Relaxed crystal structures

ZrMoAl6 (P4/mmm), relaxed in r2SCAN+rVV10:
{"group": "P4/mmm", "cell": {"a": 3.852, "c": 8.595}, "sites": [["Zr", "1a", 0, 0, 0], ["Mo", "1d", 0.5, 0.5, 0.5], ["Al", "1b", 0, 0, 0.5], ["Al", "1c", 0.5, 0.5, 0], ["Al", "4i", 0, 0.5, 0.2563]]}

ZrPd6Bi (P4/mmm), relaxed in r2SCAN+rVV10:
{"group": "P4/mmm", "cell": {"a": 4.026, "c": 8.09}, "sites": [["Zr", "1a", 0, 0, 0], ["Pd", "1c", 0.5, 0.5, 0], ["Pd", "1d", 0.5, 0.5, 0.5], ["Pd", "4i", 0, 0.5, 0.2389], ["Bi", "1b", 0, 0, 0.5]]}

CeZrIn6 (P4/mmm), relaxed in r2SCAN+rVV10:
{"group": "P4/mmm", "cell": {"a": 4.565, "c": 9.073}, "sites": [["Ce", "1a", 0, 0, 0], ["Zr", "1b", 0, 0, 0.5], ["In", "1c", 0.5, 0.5, 0], ["In", "1d", 0.5, 0.5, 0.5], ["In", "4i", 0, 0.5, 0.2591]]}

CeZrIn6 (P4/mmm), relaxed in PBEsol:
{"group": "P4/mmm", "cell": {"a": 4.533, "c": 9.001}, "sites": [["Ce", "1a", 0, 0, 0], ["Zr", "1b", 0, 0, 0.5], ["In", "1c", 0.5, 0.5, 0], ["In", "1d", 0.5, 0.5, 0.5], ["In", "4i", 0, 0.5, 0.2572]]}

ZrZnAl2 (P4/mmm), relaxed in r2SCAN+rVV10:
{"group": "P4/mmm", "cell": {"a": 4.068, "c": 4.012}, "sites": [["Zr", "1a", 0, 0, 0], ["Zn", "1c", 0.5, 0.5, 0], ["Al", "2e", 0, 0.5, 0.5]]}

ZrAl3 (Pm-3m), relaxed in r2SCAN+rVV10:
{"group": "Pm-3m", "cell": {"a": 4.079}, "sites": [["Zr", "1a", 0, 0, 0], ["Al", "3c", 0, 0.5, 0.5]]}

NbZnAl2 (P4/mmm), relaxed in r2SCAN+rVV10:
{"group": "P4/mmm", "cell": {"a": 3.973, "c": 3.855}, "sites": [["Nb", "1a", 0, 0, 0], ["Zn", "1c", 0.5, 0.5, 0], ["Al", "2e", 0, 0.5, 0.5]]}

ZrAu (P4/mmm), relaxed in r2SCAN+rVV10:
{"group": "P4/mmm", "cell": {"a": 3.093, "c": 4.051}, "sites": [["Zr", "1a", 0, 0, 0], ["Au", "1d", 0.5, 0.5, 0.5]]}

ZrPt6Sn (P4/mmm), relaxed in r2SCAN+rVV10:
{"group": "P4/mmm", "cell": {"a": 4.006, "c": 8.038}, "sites": [["Zr", "1a", 0, 0, 0], ["Pt", "1c", 0.5, 0.5, 0], ["Pt", "1d", 0.5, 0.5, 0.5], ["Pt", "4i", 0, 0.5, 0.2461], ["Sn", "1b", 0, 0, 0.5]]}

ZrNbAl6 (P4/mmm), relaxed in r2SCAN+rVV10:
{"group": "P4/mmm", "cell": {"a": 3.877, "c": 8.79}, "sites": [["Zr", "1a", 0, 0, 0], ["Nb", "1d", 0.5, 0.5, 0.5], ["Al", "1b", 0, 0, 0.5], ["Al", "1c", 0.5, 0.5, 0], ["Al", "4i", 0, 0.5, 0.2562]]}

ZrTi4Be5 (P4/mmm), relaxed in r2SCAN+rVV10:
{"group": "P4/mmm", "cell": {"a": 2.971, "c": 14.858}, "sites": [["Zr", "1a", 0, 0, 0], ["Ti", "2g", 0, 0, 0.2092], ["Ti", "2g", 0, 0, 0.4032], ["Be", "1d", 0.5, 0.5, 0.5], ["Be", "2h", 0.5, 0.5, 0.1167], ["Be", "2h", 0.5, 0.5, 0.3061]]}

NbBe (Pm-3m), relaxed in r2SCAN+rVV10:
{"group": "Pm-3m", "cell": {"a": 2.992}, "sites": [["Nb", "1a", 0, 0, 0], ["Be", "1b", 0.5, 0.5, 0.5]]}

Be (P63/mmc), relaxed in r2SCAN+rVV10:
{"group": "P6_3/mmc", "cell": {"a": 2.26, "c": 3.57}, "sites": [["Be", "2c", "1/3", "2/3", 0.25]]}

ZrCoGa5 (P4/mmm), relaxed in PBEsol:
{"group": "P4/mmm", "cell": {"a": 4.076, "c": 6.576}, "sites": [["Zr", "1a", 0, 0, 0], ["Co", "1b", 0, 0, 0.5], ["Ga", "1c", 0.5, 0.5, 0], ["Ga", "4i", 0, 0.5, 0.3049]]}
